Relaxed surfaces of Ge6In2As2Ba (R-3m)

Miller indices refer to the conventional cell with roughly a = 4.1 Å, c = 115.9 Å. A slab's termination, or an adsorbate's site, needn't be the most stable one. Unless it was free, the lattice is the bulk crystal's, which may come from another functional.

A (0 1 -1 14) slab (16 As, 8 Ba, 48 Ge and 16 In atoms), relaxed in r2SCAN with the first 42 atoms held:
88
Lattice="4.1453 0 0 0 42.0942 0 0 0 27.95" pbc="T T F"
Ge 0 14.06 11.453
Ge 2.073 17.51 11.645
As 0 8.89 11.819
Ge 0 20.96 11.838
In 2.073 41.86 11.774
Ba 2.073 6.391 12.039
Ge 2.073 24.41 12.03
Ge 2.073 12.871 12.242
Ge 0 27.86 12.222
As 0 3.893 12.26
Ge 0 16.322 12.434
Ge 2.073 31.312 12.415
As 0 40.29 12.397
Ge 2.073 19.773 12.627
Ba 2.073 37.792 12.618
Ge 0 23.222 12.819
As 0 35.293 12.838
In 2.073 2.323 12.883
Ge 2.073 26.673 13.011
Ge 0 30.123 13.204
In 2.073 33.728 13.463
In 0 9.026 14.487
Ge 2.073 12.631 14.746
Ge 0 16.081 14.939
As 2.073 7.461 15.112
Ge 2.073 19.532 15.131
In 0 40.431 15.067
Ba 0 4.962 15.332
Ge 0 22.981 15.323
Ge 0 11.442 15.535
Ge 2.073 26.432 15.516
As 2.073 2.464 15.553
Ge 2.073 14.894 15.728
Ge 0 29.883 15.708
As 2.073 38.861 15.69
Ge 0 18.344 15.92
Ba 0 36.363 15.911
Ge 2.073 21.794 16.112
As 2.073 33.864 16.131
In 0 0.894 16.176
Ge 0 25.244 16.305
Ge 2.073 28.694 16.497
Ge 2.073 15.632 7.91
Ge 2.073 22.518 8.25
As 2.073 10.559 8.395
In 0 12.186 8.388
Ba 0 8.076 8.519
Ge 2.073 29.38 8.639
As 2.073 5.69 8.796
In 0 1.499 8.99
Ge 0 14.709 9.016
As 2.073 41.962 8.986
Ge 0 19.176 9.073
Ba 0 39.437 9.108
Ge 2.073 17.806 9.196
Ge 0 21.576 9.339
Ge 0 26.033 9.436
As 2.073 37.031 9.365
In 0 4.235 9.497
Ge 2.073 24.669 9.567
Ge 0 28.435 9.731
Ge 0 32.915 9.765
Ge 2.073 31.558 9.924
In 0 35.56 10.062
In 2.073 10.451 11.17
In 0 32.303 16.78
In 2.073 7.194 17.888
Ge 0 11.196 18.026
Ge 2.073 9.839 18.185
Ge 2.073 14.319 18.219
Ge 0 18.085 18.383
Ge 2.073 16.721 18.514
In 2.073 38.519 18.453
As 0 5.723 18.585
Ge 2.073 21.178 18.611
Ba 2.073 3.317 18.842
Ge 0 24.948 18.754
Ge 2.073 23.578 18.877
Ge 2.073 28.045 18.934
As 0 0.792 18.964
In 2.073 41.255 18.96
As 0 37.064 19.154
Ge 0 13.374 19.311
Ba 2.073 34.678 19.431
In 2.073 30.568 19.562
As 0 32.196 19.555
Ge 0 20.237 19.7
Ge 0 27.122 20.041

A (0 1 -1 14) slab (16 As, 8 Ba, 48 Ge and 16 In atoms), relaxed in r2SCAN with the first 24 atoms held:
88
Lattice="4.1453 0 0 0 42.0942 0 0 0 28.8364" pbc="T T F"
In 0 7.35 12.26
In 2.073 24.743 13.283
Ge 0 28.348 13.543
Ge 2.073 31.798 13.735
In 2.073 14.054 13.864
As 0 23.177 13.908
Ge 0 35.248 13.928
Ba 2.073 20.679 14.129
Ge 2.073 38.698 14.12
Ge 0 0.054 14.312
As 0 18.181 14.35
Ge 2.073 27.159 14.331
Ge 2.073 3.505 14.505
As 0 12.483 14.487
Ge 0 30.61 14.524
Ba 2.073 9.985 14.707
Ge 2.073 34.06 14.717
As 0 7.487 14.928
Ge 0 37.51 14.909
In 2.073 16.61 14.973
Ge 2.073 40.96 15.101
Ge 0 2.316 15.294
In 2.073 5.921 15.553
In 0 23.314 16.577
Ba 2.073 13.735 7.802
As 0 11.297 7.851
As 0 16.343 7.962
In 2.073 9.676 8.113
Ge 2.073 36.142 8.123
Ge 0 40.772 8.335
In 2.073 17.959 8.505
Ge 0 34.78 8.71
Ge 0 5.862 8.805
Ge 2.073 42.04 9.062
Ge 2.073 7.262 9.176
Ge 2.073 29.819 10.024
As 2.073 24.726 10.481
In 0 26.372 10.479
In 0 15.632 10.638
Ge 0 33.217 10.601
As 2.073 19.672 10.74
Ba 0 22.313 10.651
Ge 2.073 36.631 10.653
Ge 0 40.171 10.858
Ge 2.073 1.417 11.126
Ba 0 11.423 11.148
As 2.073 14.007 11.105
Ge 0 28.898 11.101
Ge 0 4.956 11.165
Ge 2.073 32.006 11.239
As 2.073 8.865 11.407
Ge 0 35.559 11.542
Ge 2.073 38.941 11.593
In 0 18.195 11.688
Ge 0 0.295 11.931
Ge 2.073 3.784 11.963
Ge 2.073 26.88 16.873
Ge 0 30.37 16.905
In 0 12.469 17.148
Ge 2.073 33.818 17.243
Ge 0 37.199 17.295
As 2.073 21.799 17.429
Ge 2.073 40.752 17.597
Ge 0 1.766 17.735
As 2.073 16.657 17.731
Ba 0 19.241 17.688
Ge 0 25.708 17.671
Ge 2.073 29.247 17.711
Ge 0 32.588 17.979
As 2.073 10.992 18.097
Ba 0 8.351 18.186
In 0 15.032 18.199
Ge 2.073 36.128 18.184
Ge 0 39.542 18.235
In 0 4.293 18.358
As 2.073 5.938 18.356
Ge 2.073 0.845 18.813
Ge 2.073 23.402 19.661
Ge 2.073 30.718 19.774
Ge 0 24.802 20.031
Ge 0 37.978 20.127
In 2.073 12.705 20.331
Ge 0 31.987 20.502
In 2.073 20.988 20.723
Ge 2.073 36.616 20.714
As 0 14.321 20.874
Ba 2.073 16.929 21.035
As 0 19.367 20.986

A (0001) slab (8 As, 4 Ba, 24 Ge and 8 In atoms), relaxed in r2SCAN with the first 34 atoms held:
44
Lattice="4.1453 0 0 0 7.1799 0 0 0 54.4168" pbc="T T F"
Ge 0 2.393 13.925
Ge 2.073 5.983 13.925
Ge 0 0 14.702
Ge 2.073 3.59 14.702
Ge 0 0 17.168
Ge 2.073 3.59 17.168
Ge 2.073 1.197 17.944
Ge 0 4.787 17.944
Ge 2.073 1.197 20.41
Ge 0 4.787 20.41
Ge 0 2.393 21.186
Ge 2.073 5.983 21.186
Ge 0 2.393 23.651
Ge 2.073 5.983 23.651
Ge 0 0 24.427
Ge 2.073 3.59 24.427
Ge 0 0 26.893
Ge 2.073 3.59 26.893
Ge 2.073 1.197 27.669
Ge 0 4.787 27.669
Ge 2.073 1.197 30.135
Ge 0 4.787 30.135
Ge 0 2.393 30.912
Ge 2.073 5.983 30.912
In 0 2.393 33.545
In 2.073 5.983 33.545
As 0 0 34.733
As 2.073 3.59 34.733
Ba 2.073 1.197 36.937
Ba 0 4.787 36.937
As 0 2.393 39.141
As 2.073 5.983 39.141
In 0 0 40.334
In 2.073 3.59 40.334
Ba 0 0.066 8.345
As 0 4.739 10
As 2.073 1.246 10.19
In 0 2.487 11.317
In 2.073 5.902 11.262
In 0 7.07 43.088
In 2.073 3.678 43.153
As 2.073 1.143 44.211
As 0 4.831 44.438
Ba 0 2.307 46.06

A (01-18) slab (12 As, 6 Ba, 36 Ge and 12 In atoms), relaxed in r2SCAN with the first 24 atoms held:
66
Lattice="4.1453 0 0 0 39.7857 0 0 0 26.0838" pbc="T T F"
Ge 2.073 39.234 11.215
Ge 2.073 29.972 11.384
In 0 16.062 11.635
Ge 0 35.799 11.596
As 2.073 11.912 11.839
Ge 0 26.538 11.766
Ge 2.073 32.365 11.978
In 2.073 22.939 12.107
Ge 0 28.931 12.359
Ba 0 9.485 12.47
Ge 2.073 25.495 12.741
As 0 21.499 12.983
As 2.073 7.057 13.101
Ge 0 3.061 13.343
Ba 2.073 19.071 13.614
Ge 2.073 39.411 13.724
In 0 5.617 13.977
Ge 0 35.976 14.106
As 0 16.644 14.245
Ge 2.073 2.019 14.318
In 2.073 12.494 14.449
Ge 2.073 32.542 14.488
Ge 0 38.37 14.699
Ge 0 29.108 14.869
Ge 2.073 27.833 7.975
Ge 2.073 35.584 8.124
As 0 13.539 8.303
Ge 0 34.148 8.532
Ba 2.073 10.601 8.738
Ge 0 31.712 8.715
In 2.073 15.114 8.809
Ge 2.073 30.242 8.932
In 0 24.372 9.03
Ge 0 27.019 9.236
As 2.073 22.675 9.318
Ge 2.073 4.067 9.545
As 0 8.368 9.479
Ba 0 20.323 9.894
In 2.073 6.725 10.196
As 2.073 17.318 10.337
Ge 2.073 36.688 10.501
Ge 0 0.799 10.769
Ge 0 3.271 10.77
Ge 0 33.328 11.016
In 0 13.367 11.081
In 2.073 15.189 15.003
Ge 2.073 35.014 15.068
Ge 2.073 25.285 15.314
Ge 2.073 27.757 15.315
Ge 0 31.653 15.583
As 0 11.238 15.746
In 0 21.831 15.888
Ba 2.073 8.233 16.189
Ge 0 24.489 16.539
As 2.073 20.188 16.605
Ge 2.073 1.537 16.847
As 0 5.882 16.766
In 2.073 4.184 17.054
Ge 0 38.099 17.152
In 0 13.442 17.275
Ba 0 17.955 17.346
Ge 2.073 36.63 17.369
Ge 2.073 34.193 17.552
As 2.073 15.017 17.78
Ge 0 32.758 17.96
Ge 0 0.723 18.109

A (0 1 -1 11) slab (16 As, 8 Ba, 48 Ge and 16 In atoms), relaxed in r2SCAN with the first 35 atoms held:
88
Lattice="4.1453 0 0 2.0727 40.7986 0 0 0 30.1007" pbc="T T F"
Ge 4.145 24.612 12.18
As 2.073 13.7 12.253
Ge 2.073 21.158 12.267
Ge 4.145 17.702 12.354
Ba 4.145 11.227 12.675
In 4.145 4.602 12.945
As 2.073 8.755 13.096
As 2.073 3.087 13.693
In 4.145 7.24 13.844
Ba 4.145 0.615 14.115
Ge 2.073 34.938 14.436
Ge 4.145 31.483 14.522
As 4.145 38.941 14.536
Ge 2.073 28.028 14.609
Ge 4.145 24.574 14.696
Ge 2.073 21.12 14.783
In 2.073 14.051 14.902
Ge 4.145 17.666 14.87
Ge 4.145 33.817 15.318
In 2.073 37.431 15.286
Ge 2.073 30.363 15.405
Ge 4.145 26.908 15.491
Ge 2.073 23.454 15.578
As 4.145 12.541 15.651
Ge 4.145 20 15.665
Ge 2.073 16.544 15.751
Ba 2.073 10.069 16.073
In 2.073 3.444 16.343
As 4.145 7.597 16.494
As 4.145 1.929 17.091
In 2.073 6.082 17.242
Ba 4.145 40.256 17.513
Ge 4.145 33.78 17.834
Ge 2.073 30.325 17.92
As 2.073 37.783 17.934
Ge 4.145 20.178 7.831
In 2.073 16.761 8.585
As 4.145 15.134 8.699
Ge 2.073 23.833 8.74
Ge 4.145 27.709 8.796
Ge 4.145 30.12 8.845
Ba 2.073 12.633 9.036
Ge 2.073 19.336 9.024
Ge 4.145 22.468 8.974
Ge 2.073 26.276 8.959
As 4.145 10.269 9.494
In 2.073 6.08 10.029
As 4.145 4.448 10.16
In 2.073 8.863 10.312
Ba 2.073 1.908 10.487
Ge 2.073 32.47 10.876
As 2.073 40.303 10.942
Ge 4.145 29.141 11.266
Ge 2.073 25.727 11.416
In 4.145 15.204 11.478
Ge 2.073 18.829 11.5
Ge 4.145 22.285 11.469
Ge 4.145 36.183 11.627
In 4.145 38.885 11.777
Ge 2.073 34.818 11.9
Ge 4.145 31.581 12.039
Ge 2.073 28.076 12.166
Ge 4.145 26.899 17.938
Ge 2.073 23.485 18.065
Ge 4.145 19.774 18.183
Ge 2.073 16.601 18.261
In 4.145 12.567 18.426
Ge 4.145 15.252 18.53
Ge 4.145 22.205 18.467
Ge 4.145 29.213 18.726
Ge 2.073 32.656 18.681
In 4.145 36.277 18.715
Ge 2.073 25.85 18.864
As 2.073 11.15 19.246
Ge 2.073 18.892 19.347
Ba 4.145 8.758 19.705
In 4.145 1.829 19.872
As 2.073 6.236 20.026
In 4.145 4.605 20.156
As 2.073 0.434 20.689
Ge 4.145 29.13 21.215
Ge 2.073 32.216 21.163
Ba 2.073 38.873 21.157
Ge 2.073 25.327 21.339
Ge 2.073 27.734 21.385
As 4.145 36.405 21.493
In 2.073 34.781 21.602
Ge 4.145 31.392 22.341
